Relaxed surfaces of Si5Ge2As5 (P2/m)

Miller indices refer to the conventional cell with roughly a = 21.4 Å, b = 3.7 Å, c = 14.9 Å, beta = 96.4°. A slab's termination, or an adsorbate's site, needn't be the most stable one. Unless it was free, the lattice is the bulk crystal's, which may come from another functional.

A (001) slab (20 As, 8 Ge and 20 Si atoms), relaxed in r2SCAN:
48
Lattice="3.7292 0 0 0 21.4544 0 0 0 26.2818" pbc="T T F"
Ge 1.865 11.967 7.006
As 0 1.791 7.234
As 0 15.664 7.217
As 1.865 19.867 7.351
As 0 8.643 7.918
Ge 1.865 14.226 7.902
Si 0 11.012 8.037
As 1.865 4.977 8.13
Si 1.865 0.636 8.173
Si 0 19.288 8.75
Si 0 3.608 8.762
Si 0 16.998 9.215
Si 1.865 8.456 9.426
Si 1.865 6.234 10.17
Si 1.865 14.383 10.299
Si 0 11.289 10.402
Ge 1.865 0.292 10.533
As 1.865 16.704 10.718
As 0 20.228 10.965
Si 0 3.486 11.119
As 1.865 10.034 11.249
As 0 13.423 11.421
As 0 5.815 11.63
Ge 1.865 2.294 11.937
Ge 1.865 1.77 14.345
As 0 19.703 14.652
As 0 12.095 14.861
As 1.865 15.484 15.033
Si 0 0.577 15.163
As 0 5.29 15.317
As 1.865 8.814 15.564
Ge 1.865 3.771 15.749
Si 0 14.229 15.88
Si 1.865 11.135 15.983
Si 1.865 19.284 16.112
Si 1.865 17.062 16.856
Si 0 8.52 17.067
Si 0 0.455 17.52
Si 0 6.23 17.532
Si 1.865 3.427 18.109
Si 0 14.506 18.244
As 1.865 20.541 18.152
Ge 1.865 11.292 18.38
As 0 16.875 18.364
As 1.865 5.65 18.931
As 0 2.273 19.048
As 0 9.853 19.064
Ge 1.865 13.551 19.276

A (001) slab (20 As, 8 Ge and 20 Si atoms), relaxed in r2SCAN:
48
Lattice="3.7292 0 0 0 21.4544 0 0 0 26.3153" pbc="T T F"
Ge 1.865 21.082 6.991
As 0 17.617 7.254
As 0 10.051 7.483
As 1.865 13.406 7.665
Si 0 19.933 7.796
As 0 3.182 7.942
As 1.865 6.821 8.236
Ge 1.865 1.646 8.352
Si 0 12.169 8.538
Si 1.865 9.143 8.67
Si 1.865 17.191 8.705
Si 1.865 14.983 9.464
Si 0 6.469 9.714
Si 0 4.163 10.14
Si 0 19.793 10.176
Si 1.865 1.381 10.735
As 1.865 18.416 10.779
Si 0 12.461 10.863
As 0 14.825 10.978
Ge 1.865 9.204 11.074
As 0 0.2 11.627
As 1.865 3.602 11.56
As 0 7.757 11.751
Ge 1.865 11.513 11.945
Ge 1.865 11.973 14.37
As 0 15.729 14.565
As 0 1.832 14.688
As 1.865 19.884 14.755
Ge 1.865 14.282 15.241
As 0 8.661 15.337
As 1.865 5.07 15.537
Si 0 11.025 15.452
Si 1.865 0.651 15.581
Si 0 3.693 16.139
Si 0 19.323 16.175
Si 0 17.018 16.602
Si 1.865 8.503 16.851
Si 1.865 6.295 17.61
Si 1.865 14.343 17.646
Si 0 11.317 17.778
Ge 1.865 0.386 17.963
As 1.865 16.665 18.08
As 0 20.304 18.374
Si 0 3.553 18.519
As 1.865 10.08 18.65
As 0 13.436 18.832
As 0 5.869 19.061
Ge 1.865 2.404 19.325
